Relaxed structures from a DFT study of Ti(cyclo[CCHCHCHCH])Cp adsorbed on Si-terminated TiSi(210) (axes b < c < a)

They can include metastable forms and reference structures, such as a clean host or a free molecule. Learned potentials proposed many of the starting structures, and made any amorphous part.

A slab (10 C, 9 H, 64 Si and 65 Ti atoms), relaxed in rev-vdW-DF2 with the first 72 atoms held:
148
Lattice="13.9654 0 0 -0.3216 13.9617 0 0 0 27.5" pbc="T T F"
Si 6.966 1.031 6
Si 13.211 1.752 6
Si 3.394 4.522 6
Si 9.639 5.242 6
Si -0.178 8.012 6
Si 6.067 8.733 6
Si 10.216 11.503 6
Si 2.496 12.223 6
Ti 4.547 0.161 6.142
Ti 8.825 2.804 6.142
Ti 0.975 3.652 6.142
Ti 5.253 6.295 6.142
Ti 11.369 7.142 6.142
Ti 1.682 9.785 6.142
Ti 7.797 10.633 6.142
Ti 12.075 13.275 6.142
Ti 1.365 0.478 6.636
Ti 5.644 3.121 6.636
Ti 11.759 3.969 6.636
Ti 2.072 6.612 6.636
Ti 8.187 7.459 6.636
Ti 12.466 10.102 6.636
Ti 4.616 10.95 6.636
Ti 8.894 13.593 6.636
Si 10.945 1.531 6.778
Si 3.225 2.251 6.778
Si 7.373 5.021 6.778
Si 13.618 5.742 6.778
Si 3.802 8.511 6.778
Si 10.047 9.232 6.778
Si 0.23 12.002 6.778
Si 6.475 12.723 6.778
Si 1.505 2.589 8.426
Si 7.75 3.309 8.426
Si 11.899 6.079 8.426
Si 4.179 6.8 8.426
Si 8.327 9.57 8.426
Si 0.607 10.29 8.426
Si 4.755 13.06 8.426
Si 11.001 13.781 8.426
Ti 6.936 0.871 8.568
Ti 13.052 1.719 8.568
Ti 3.365 4.362 8.568
Ti 9.48 5.209 8.568
Ti 13.758 7.852 8.568
Ti 5.908 8.7 8.568
Ti 10.186 11.343 8.568
Ti 2.336 12.19 8.568
Ti 3.755 1.188 9.062
Ti 9.87 2.036 9.062
Ti 0.183 4.679 9.062
Ti 6.298 5.526 9.062
Ti 10.577 8.169 9.062
Ti 2.727 9.017 9.062
Ti 7.005 11.66 9.062
Ti 13.12 12.507 9.062
Si 1.336 0.318 9.204
Si 5.484 3.088 9.204
Si 11.73 3.809 9.204
Si 1.913 6.579 9.204
Si 8.158 7.299 9.204
Si 12.306 10.069 9.204
Si 4.586 10.79 9.204
Si 8.735 13.559 9.204
Si 13.582 0.656 10.852
Si 5.862 1.377 10.852
Si 10.01 4.146 10.852
Si 2.29 4.867 10.852
Si 6.438 7.637 10.852
Si 12.683 8.357 10.852
Si 2.866 11.127 10.852
Si 9.112 11.848 10.852
Ti 1.477 2.421 11.036
Ti 7.572 3.286 11.041
Ti 11.874 5.9 11.034
Ti 4.005 6.766 11.034
Ti 8.303 9.4 11.038
Ti 0.437 10.267 11.032
Ti 4.723 12.892 11.037
Ti 10.833 13.744 11.053
Ti 7.974 0.104 11.508
Ti 12.251 2.736 11.511
Ti 4.399 3.592 11.505
Ti 8.674 6.229 11.509
Ti 0.834 7.083 11.525
Ti 5.122 9.722 11.473
Ti 11.238 10.567 11.494
Ti 1.54 13.211 11.517
Si 3.625 1.118 11.623
Si 9.792 1.91 11.627
Si 0.055 4.602 11.622
Si 6.212 5.406 11.632
Si 10.451 8.085 11.61
Si 2.68 8.883 11.614
Si 6.876 11.592 11.608
Si 13.061 12.374 11.661
Ti 6.426 7.517 13.349
Si 1.024 9.149 13.348
Ti 13.562 0.543 13.357
Ti 5.718 1.377 13.356
Ti 9.99 4.011 13.356
Ti 2.135 4.869 13.359
Ti 12.545 8.364 13.389
Ti 2.808 11.002 13.368
Ti 8.947 11.882 13.359
Si 8.17 2.204 13.528
Si 0.365 3.003 13.526
Si 4.587 5.716 13.541
Si 10.745 6.484 13.486
Si 7.199 10.001 13.512
Si 11.433 12.686 13.512
Si 3.619 13.474 13.529
Ti 12.883 5.186 13.74
Ti 9.276 8.636 13.719
Ti 5.777 12.202 13.744
Ti 10.408 0.829 13.774
Ti 2.517 1.723 13.762
Ti 6.825 4.312 13.773
Ti 3.227 7.835 13.831
Ti -0.26 11.252 13.871
Si 4.935 9.734 14.078
Si 11.031 10.405 14.113
Si 12.06 2.713 14.193
Si 4.358 3.426 14.182
Si 8.476 6.185 14.193
Si 0.748 6.9 14.227
Si 1.352 13.226 14.179
Si 7.61 13.899 14.193
C 12.388 9.923 15.38
H 3.903 7.749 15.749
H 11.711 7.842 15.917
Ti 0.827 9.003 15.974
H 13.34 11.92 15.968
C 12.309 8.716 16.173
C 13.228 10.836 16.157
C 3.018 8.173 16.286
H 3.602 10.34 16.449
C 3.018 9.505 16.825
H 2.004 6.305 17.01
C 2.177 7.371 17.127
C 12.902 8.947 17.432
C 13.437 10.261 17.437
C 2.176 9.514 17.95
C 1.666 8.197 18.142
H 12.866 8.257 18.27
H -0.106 10.781 18.29
H 1.989 10.376 18.583
H 1.004 7.882 18.943

A slab (10 C, 9 H, 64 Si and 65 Ti atoms, net moment 0.6 μB), relaxed in rev-vdW-DF2 with the first 72 atoms held:
148
Lattice="13.9654 0 0 -0.3216 13.9617 0 0 0 27.5" pbc="T T F"
Si 6.966 1.031 6
Si 13.211 1.752 6
Si 3.394 4.522 6
Si 9.639 5.242 6
Si -0.178 8.012 6
Si 6.067 8.733 6
Si 10.216 11.503 6
Si 2.496 12.223 6
Ti 4.547 0.161 6.142
Ti 8.825 2.804 6.142
Ti 0.975 3.652 6.142
Ti 5.253 6.295 6.142
Ti 11.369 7.142 6.142
Ti 1.682 9.785 6.142
Ti 7.797 10.633 6.142
Ti 12.075 13.275 6.142
Ti 1.365 0.478 6.636
Ti 5.644 3.121 6.636
Ti 11.759 3.969 6.636
Ti 2.072 6.612 6.636
Ti 8.187 7.459 6.636
Ti 12.466 10.102 6.636
Ti 4.616 10.95 6.636
Ti 8.894 13.593 6.636
Si 10.945 1.531 6.778
Si 3.225 2.251 6.778
Si 7.373 5.021 6.778
Si 13.618 5.742 6.778
Si 3.802 8.511 6.778
Si 10.047 9.232 6.778
Si 0.23 12.002 6.778
Si 6.475 12.723 6.778
Si 1.505 2.589 8.426
Si 7.75 3.309 8.426
Si 11.899 6.079 8.426
Si 4.179 6.8 8.426
Si 8.327 9.57 8.426
Si 0.607 10.29 8.426
Si 4.755 13.06 8.426
Si 11.001 13.781 8.426
Ti 6.936 0.871 8.568
Ti 13.052 1.719 8.568
Ti 3.365 4.362 8.568
Ti 9.48 5.209 8.568
Ti 13.758 7.852 8.568
Ti 5.908 8.7 8.568
Ti 10.186 11.343 8.568
Ti 2.336 12.19 8.568
Ti 3.755 1.188 9.062
Ti 9.87 2.036 9.062
Ti 0.183 4.679 9.062
Ti 6.298 5.526 9.062
Ti 10.577 8.169 9.062
Ti 2.727 9.017 9.062
Ti 7.005 11.66 9.062
Ti 13.12 12.507 9.062
Si 1.336 0.318 9.204
Si 5.484 3.088 9.204
Si 11.73 3.809 9.204
Si 1.913 6.579 9.204
Si 8.158 7.299 9.204
Si 12.306 10.069 9.204
Si 4.586 10.79 9.204
Si 8.735 13.559 9.204
Si 13.582 0.656 10.852
Si 5.862 1.377 10.852
Si 10.01 4.146 10.852
Si 2.29 4.867 10.852
Si 6.438 7.637 10.852
Si 12.683 8.357 10.852
Si 2.866 11.127 10.852
Si 9.112 11.848 10.852
Ti 1.474 2.419 11.036
Ti 7.57 3.292 11.01
Ti 11.874 5.907 11.039
Ti 0.44 10.261 11.043
Ti 4.738 12.888 11.012
Ti 10.846 13.732 11.029
Ti 4.015 6.761 11.053
Ti 8.286 9.407 11.054
Ti 7.967 0.09 11.478
Ti 12.27 2.752 11.513
Ti 4.414 3.598 11.514
Ti 8.69 6.237 11.5
Ti 0.835 7.082 11.508
Ti 5.118 9.731 11.518
Ti 11.224 10.576 11.512
Ti 1.533 13.214 11.487
Si 3.628 1.126 11.596
Si 9.836 1.887 11.578
Si 0.063 4.61 11.627
Si 10.45 8.099 11.624
Si 2.656 8.888 11.625
Si 13.052 12.379 11.633
Si 6.244 5.394 11.689
Si 6.867 11.605 11.718
Si 8.143 2.188 13.232
Ti 9.064 11.752 13.334
Si 3.575 13.423 13.344
Ti 13.593 0.542 13.355
Ti 5.684 1.328 13.403
Ti 9.972 3.988 13.376
Ti 2.174 4.857 13.356
Ti 6.416 7.544 13.365
Ti 12.561 8.333 13.354
Ti 2.843 10.973 13.356
Si 0.386 3.014 13.527
Si 10.765 6.479 13.51
Si 1.038 9.168 13.529
Si 11.461 12.677 13.543
Si 4.634 5.683 13.563
Si 7.214 9.995 13.565
Ti 2.513 1.709 13.726
Ti 10.473 0.897 13.761
Ti 12.932 5.223 13.769
Ti 3.295 7.812 13.773
Ti 9.362 8.703 13.773
Ti 13.703 11.294 13.773
Ti 6.885 4.241 13.904
Si 8.489 6.239 14.148
Ti 5.797 12.307 14.127
Si 7.885 13.874 14.056
Si 12.098 2.755 14.218
Si 4.348 3.402 14.178
Si 0.827 6.896 14.189
Si 4.937 9.693 14.185
Si 11.239 10.384 14.196
Si 1.373 13.2 14.179
H 5.127 1.04 15.468
C 5.646 0.064 15.604
Ti 8.177 1.902 15.672
C 6.768 13.848 15.69
H 6.914 4.762 16.148
C 6.948 12.518 16.246
C 4.678 12.877 16.157
H 3.609 12.757 16.318
H 7.915 12.038 16.39
H 9.587 4.481 16.516
C 5.69 11.949 16.529
C 7.42 3.892 16.603
C 8.821 3.805 16.892
H 5.521 10.974 16.979
H 5.702 2.635 17.298
C 6.772 2.835 17.311
C 9.029 2.679 17.722
C 7.761 2.077 17.983
H 9.992 2.325 18.084
H 7.585 1.187 18.582

A slab (10 C, 9 H, 64 Si and 65 Ti atoms, net moment 0.6 μB), relaxed in rev-vdW-DF2 with the first 72 atoms held:
148
Lattice="13.9654 0 0 -0.3216 13.9617 0 0 0 27.5" pbc="T T F"
Si 6.966 1.031 6
Si 13.211 1.752 6
Si 3.394 4.522 6
Si 9.639 5.242 6
Si -0.178 8.012 6
Si 6.067 8.733 6
Si 10.216 11.503 6
Si 2.496 12.223 6
Ti 4.547 0.161 6.142
Ti 8.825 2.804 6.142
Ti 0.975 3.652 6.142
Ti 5.253 6.295 6.142
Ti 11.369 7.142 6.142
Ti 1.682 9.785 6.142
Ti 7.797 10.633 6.142
Ti 12.075 13.275 6.142
Ti 1.365 0.478 6.636
Ti 5.644 3.121 6.636
Ti 11.759 3.969 6.636
Ti 2.072 6.612 6.636
Ti 8.187 7.459 6.636
Ti 12.466 10.102 6.636
Ti 4.616 10.95 6.636
Ti 8.894 13.593 6.636
Si 10.945 1.531 6.778
Si 3.225 2.251 6.778
Si 7.373 5.021 6.778
Si 13.618 5.742 6.778
Si 3.802 8.511 6.778
Si 10.047 9.232 6.778
Si 0.23 12.002 6.778
Si 6.475 12.723 6.778
Si 1.505 2.589 8.426
Si 7.75 3.309 8.426
Si 11.899 6.079 8.426
Si 4.179 6.8 8.426
Si 8.327 9.57 8.426
Si 0.607 10.29 8.426
Si 4.755 13.06 8.426
Si 11.001 13.781 8.426
Ti 6.936 0.871 8.568
Ti 13.052 1.719 8.568
Ti 3.365 4.362 8.568
Ti 9.48 5.209 8.568
Ti 13.758 7.852 8.568
Ti 5.908 8.7 8.568
Ti 10.186 11.343 8.568
Ti 2.336 12.19 8.568
Ti 3.755 1.188 9.062
Ti 9.87 2.036 9.062
Ti 0.183 4.679 9.062
Ti 6.298 5.526 9.062
Ti 10.577 8.169 9.062
Ti 2.727 9.017 9.062
Ti 7.005 11.66 9.062
Ti 13.12 12.507 9.062
Si 1.336 0.318 9.204
Si 5.484 3.088 9.204
Si 11.73 3.809 9.204
Si 1.913 6.579 9.204
Si 8.158 7.299 9.204
Si 12.306 10.069 9.204
Si 4.586 10.79 9.204
Si 8.735 13.559 9.204
Si 13.582 0.656 10.852
Si 5.862 1.377 10.852
Si 10.01 4.146 10.852
Si 2.29 4.867 10.852
Si 6.438 7.637 10.852
Si 12.683 8.357 10.852
Si 2.866 11.127 10.852
Si 9.112 11.848 10.852
Ti 1.487 2.417 11.025
Ti 7.582 3.276 11.048
Ti 11.869 5.915 11.036
Ti 4.007 6.775 11.04
Ti 8.297 9.397 11.038
Ti 0.432 10.261 11.036
Ti 4.727 12.889 11.047
Ti 10.831 13.759 11.04
Ti 7.977 0.098 11.511
Ti 12.249 2.735 11.504
Ti 4.405 3.591 11.508
Ti 8.684 6.229 11.508
Ti 0.835 7.083 11.506
Ti 5.11 9.723 11.509
Ti 11.229 10.568 11.498
Ti 1.542 13.212 11.525
Si 3.631 1.115 11.63
Si 0.049 4.614 11.61
Si 6.225 5.401 11.629
Si 10.448 8.092 11.624
Si 2.653 8.896 11.622
Si 6.878 11.582 11.625
Si 13.06 12.373 11.635
Si 9.797 1.904 11.652
Ti 12.545 8.341 13.35
Ti 2.849 11.016 13.346
Ti 8.969 11.818 13.345
Ti 13.508 0.527 13.383
Ti 5.739 1.369 13.359
Si 0.393 3.022 13.439
Ti 9.968 4.029 13.356
Ti 2.166 4.875 13.351
Ti 6.419 7.513 13.355
Si 11.408 12.598 13.423
Si 8.194 2.187 13.544
Si 4.614 5.687 13.533
Si 10.766 6.49 13.531
Si 1.035 9.182 13.485
Si 7.188 9.977 13.527
Si 3.629 13.485 13.553
Ti 2.526 1.735 13.764
Ti 6.859 4.311 13.771
Ti 12.944 5.25 13.758
Ti 3.285 7.812 13.763
Ti 9.328 8.69 13.76
Ti 5.78 12.197 13.766
Ti 10.491 0.849 13.856
Ti 13.671 11.303 13.851
Si 12.062 2.859 14.115
Si 4.383 3.41 14.192
Si 8.491 6.211 14.187
Si 0.828 6.92 14.191
Si 4.916 9.713 14.187
Si 11.161 10.362 14.161
Si 1.328 13.248 14.184
Si 7.648 13.876 14.186
C 12.497 1.099 15.33
H 0.111 10.239 15.63
H 10.375 13.642 15.731
C 11.505 0.333 16.11
H 0.257 2.315 16.154
Ti 13.234 13.268 16.219
C -0.045 11.082 16.346
C 13.389 1.648 16.36
H 2.05 11.861 16.591
H 11.809 10.734 17.037
C 1.029 11.814 16.958
C 12.771 11.216 17.198
C 11.808 0.429 17.481
C 12.986 1.206 17.63
C 0.524 12.467 18.096
C 13.123 12.076 18.259
H 10.927 13.911 18.281
H 13.494 1.42 18.568
H 1.082 13.133 18.75
H 12.478 12.38 19.077

A slab (10 C, 9 H, 64 Si and 65 Ti atoms, net moment 0.9 μB), relaxed in rev-vdW-DF2 with the first 72 atoms held:
148
Lattice="13.9654 0 0 -0.3216 13.9617 0 0 0 27.5" pbc="T T F"
Si 6.966 1.031 6
Si 13.211 1.752 6
Si 3.394 4.522 6
Si 9.639 5.242 6
Si -0.178 8.012 6
Si 6.067 8.733 6
Si 10.216 11.503 6
Si 2.496 12.223 6
Ti 4.547 0.161 6.142
Ti 8.825 2.804 6.142
Ti 0.975 3.652 6.142
Ti 5.253 6.295 6.142
Ti 11.369 7.142 6.142
Ti 1.682 9.785 6.142
Ti 7.797 10.633 6.142
Ti 12.075 13.275 6.142
Ti 1.365 0.478 6.636
Ti 5.644 3.121 6.636
Ti 11.759 3.969 6.636
Ti 2.072 6.612 6.636
Ti 8.187 7.459 6.636
Ti 12.466 10.102 6.636
Ti 4.616 10.95 6.636
Ti 8.894 13.593 6.636
Si 10.945 1.531 6.778
Si 3.225 2.251 6.778
Si 7.373 5.021 6.778
Si 13.618 5.742 6.778
Si 3.802 8.511 6.778
Si 10.047 9.232 6.778
Si 0.23 12.002 6.778
Si 6.475 12.723 6.778
Si 1.505 2.589 8.426
Si 7.75 3.309 8.426
Si 11.899 6.079 8.426
Si 4.179 6.8 8.426
Si 8.327 9.57 8.426
Si 0.607 10.29 8.426
Si 4.755 13.06 8.426
Si 11.001 13.781 8.426
Ti 6.936 0.871 8.568
Ti 13.052 1.719 8.568
Ti 3.365 4.362 8.568
Ti 9.48 5.209 8.568
Ti 13.758 7.852 8.568
Ti 5.908 8.7 8.568
Ti 10.186 11.343 8.568
Ti 2.336 12.19 8.568
Ti 3.755 1.188 9.062
Ti 9.87 2.036 9.062
Ti 0.183 4.679 9.062
Ti 6.298 5.526 9.062
Ti 10.577 8.169 9.062
Ti 2.727 9.017 9.062
Ti 7.005 11.66 9.062
Ti 13.12 12.507 9.062
Si 1.336 0.318 9.204
Si 5.484 3.088 9.204
Si 11.73 3.809 9.204
Si 1.913 6.579 9.204
Si 8.158 7.299 9.204
Si 12.306 10.069 9.204
Si 4.586 10.79 9.204
Si 8.735 13.559 9.204
Si 13.582 0.656 10.852
Si 5.862 1.377 10.852
Si 10.01 4.146 10.852
Si 2.29 4.867 10.852
Si 6.438 7.637 10.852
Si 12.683 8.357 10.852
Si 2.866 11.127 10.852
Si 9.112 11.848 10.852
Ti 1.483 2.416 11.039
Ti 7.577 3.276 11.037
Ti 11.867 5.911 11.047
Ti 4.005 6.77 11.041
Ti 8.305 9.392 11.037
Ti 0.444 10.253 11.021
Ti 4.734 12.886 11.039
Ti 10.83 13.756 11.021
Ti 7.974 0.099 11.505
Ti 12.256 2.739 11.509
Ti 4.402 3.588 11.507
Ti 8.683 6.229 11.497
Ti 0.833 7.08 11.507
Ti 5.115 9.721 11.51
Ti 1.55 13.217 11.504
Si 3.635 1.111 11.629
Si 9.796 1.907 11.622
Si 0.058 4.602 11.627
Si 6.219 5.397 11.621
Si 2.658 8.89 11.625
Ti 11.232 10.563 11.553
Si 6.885 11.582 11.62
Si 13.072 12.369 11.623
Si 10.44 8.095 11.681
Ti 13.585 0.534 13.345
Ti 6.41 7.492 13.344
Ti 12.562 8.267 13.346
Ti 5.737 1.355 13.354
Ti 10.002 4.001 13.353
Ti 2.164 4.847 13.352
Ti 2.869 10.997 13.356
Ti 8.991 11.823 13.361
Si 11.425 12.714 13.399
Si 8.185 2.183 13.529
Si 0.382 2.998 13.528
Si 4.606 5.677 13.53
Si 10.763 6.464 13.547
Si 1.035 9.176 13.488
Si 7.199 9.963 13.473
Si 3.636 13.466 13.529
Ti 10.425 0.831 13.768
Ti 2.531 1.716 13.77
Ti 6.84 4.29 13.756
Ti 12.927 5.209 13.776
Ti 3.29 7.804 13.769
Ti 13.662 11.318 13.847
Ti 5.785 12.183 13.761
Ti 9.358 8.709 13.959
Si 8.488 6.143 14.128
Si 11.234 10.395 14.141
Si 12.081 2.711 14.19
Si 4.382 3.398 14.185
Si 0.825 6.892 14.179
Si 4.941 9.697 14.191
Si 1.373 13.194 14.192
Si 7.644 13.865 14.187
H 8.069 8.35 15.578
C 12.505 10.839 15.711
H 13.431 8.802 16.131
C 8.704 8.759 16.401
H 11.498 12.738 16.405
C 12.95 9.7 16.518
Ti 10.665 9.847 16.58
H 7.784 10.789 16.703
C 11.934 11.777 16.669
H 9.876 6.951 17.047
C 8.403 9.984 17.094
C 9.515 7.952 17.273
C 12.656 9.953 17.87
C 12.02 11.229 17.961
C 9.08 9.956 18.329
C 9.766 8.705 18.439
H 12.876 9.291 18.705
H 11.667 11.697 18.878
H 9.088 10.751 19.07
H 10.384 8.395 19.278

A slab (64 Si and 64 Ti atoms), relaxed in rev-vdW-DF2 with the first 72 atoms held:
128
Lattice="13.9654 0 0 -0.3216 13.9617 0 0 0 22.5" pbc="T T F"
Si 6.966 1.031 6
Si 13.211 1.752 6
Si 3.394 4.522 6
Si 9.639 5.242 6
Si -0.178 8.012 6
Si 6.067 8.733 6
Si 10.216 11.503 6
Si 2.496 12.223 6
Ti 4.547 0.161 6.142
Ti 8.825 2.804 6.142
Ti 0.975 3.652 6.142
Ti 5.253 6.295 6.142
Ti 11.369 7.142 6.142
Ti 1.682 9.785 6.142
Ti 7.797 10.633 6.142
Ti 12.075 13.275 6.142
Ti 1.365 0.478 6.636
Ti 5.644 3.121 6.636
Ti 11.759 3.969 6.636
Ti 2.072 6.612 6.636
Ti 8.187 7.459 6.636
Ti 12.466 10.102 6.636
Ti 4.616 10.95 6.636
Ti 8.894 13.593 6.636
Si 10.945 1.531 6.778
Si 3.225 2.251 6.778
Si 7.373 5.021 6.778
Si 13.618 5.742 6.778
Si 3.802 8.511 6.778
Si 10.047 9.232 6.778
Si 0.23 12.002 6.778
Si 6.475 12.723 6.778
Si 1.505 2.589 8.426
Si 7.75 3.309 8.426
Si 11.899 6.079 8.426
Si 4.179 6.8 8.426
Si 8.327 9.57 8.426
Si 0.607 10.29 8.426
Si 4.755 13.06 8.426
Si 11.001 13.781 8.426
Ti 6.936 0.871 8.568
Ti 13.052 1.719 8.568
Ti 3.365 4.362 8.568
Ti 9.48 5.209 8.568
Ti 13.758 7.852 8.568
Ti 5.908 8.7 8.568
Ti 10.186 11.343 8.568
Ti 2.336 12.19 8.568
Ti 3.755 1.188 9.062
Ti 9.87 2.036 9.062
Ti 0.183 4.679 9.062
Ti 6.298 5.526 9.062
Ti 10.577 8.169 9.062
Ti 2.727 9.017 9.062
Ti 7.005 11.66 9.062
Ti 13.12 12.507 9.062
Si 1.336 0.318 9.204
Si 5.484 3.088 9.204
Si 11.73 3.809 9.204
Si 1.913 6.579 9.204
Si 8.158 7.299 9.204
Si 12.306 10.069 9.204
Si 4.586 10.79 9.204
Si 8.735 13.559 9.204
Si 13.582 0.656 10.852
Si 5.862 1.377 10.852
Si 10.01 4.146 10.852
Si 2.29 4.867 10.852
Si 6.438 7.637 10.852
Si 12.683 8.357 10.852
Si 2.866 11.127 10.852
Si 9.112 11.848 10.852
Ti 1.481 2.414 11.04
Ti 7.577 3.281 11.041
Ti 11.875 5.905 11.04
Ti 4.005 6.772 11.04
Ti 8.303 9.395 11.04
Ti 0.433 10.262 11.041
Ti 4.731 12.886 11.04
Ti 10.827 13.753 11.04
Ti 7.974 0.097 11.506
Ti 12.254 2.739 11.507
Ti 4.403 3.587 11.507
Ti 8.682 6.229 11.506
Ti 0.831 7.078 11.507
Ti 5.11 9.719 11.506
Ti 11.224 10.568 11.507
Ti 1.538 13.21 11.507
Si 3.631 1.11 11.628
Si 9.794 1.91 11.628
Si 0.059 4.6 11.628
Si 6.223 5.401 11.628
Si 10.453 8.091 11.628
Si 2.651 8.891 11.628
Si 6.881 11.581 11.627
Si 13.044 12.382 11.628
Ti 13.567 0.527 13.354
Ti 5.733 1.359 13.355
Ti 9.995 4.017 13.354
Ti 2.161 4.85 13.355
Ti 6.423 7.508 13.354
Ti 12.555 8.34 13.354
Ti 2.852 10.998 13.354
Ti 8.982 11.83 13.355
Si 8.183 2.19 13.528
Si 0.376 2.995 13.528
Si 4.611 5.68 13.528
Si 10.769 6.486 13.528
Si 1.039 9.171 13.529
Si 7.197 9.975 13.527
Si 11.433 12.661 13.527
Si 3.626 13.466 13.527
Ti 10.426 0.82 13.77
Ti 2.527 1.717 13.769
Ti 6.854 4.311 13.771
Ti 12.921 5.207 13.771
Ti 3.283 7.802 13.77
Ti 9.349 8.697 13.77
Ti 13.677 11.292 13.77
Ti 5.777 12.187 13.769
Si 12.069 2.717 14.182
Si 4.385 3.402 14.182
Si 8.497 6.208 14.181
Si 0.813 6.893 14.182
Si 4.926 9.697 14.181
Si 11.207 10.383 14.182
Si 1.354 13.189 14.183
Si 7.634 13.874 14.181
